Relaxed surfaces of AuTe4Bi2Tl (R-3m)

Miller indices refer to the conventional cell with roughly a = 4.4 Å, c = 45.8 Å. A slab's termination, or an adsorbate's site, needn't be the most stable one. Unless it was free, the lattice is the bulk crystal's, which may come from another functional.

A (0001) slab (1 Au, 2 Bi, 4 Te and 1 Tl atoms), relaxed in r2SCAN+rVV10 with the first 3 atoms held:
8
Lattice="4.4297 0 0 -2.2148 3.8362 0 0 0 27.0245" pbc="T T F"
Bi 0 2.557 11.213
Te 0 0 13.08
Au 2.215 1.279 14.599
Tl 0 0 7.347
Te 2.215 1.279 9.198
Te 0 2.557 15.927
Bi 0 0 17.989
Te 2.215 1.279 19.656
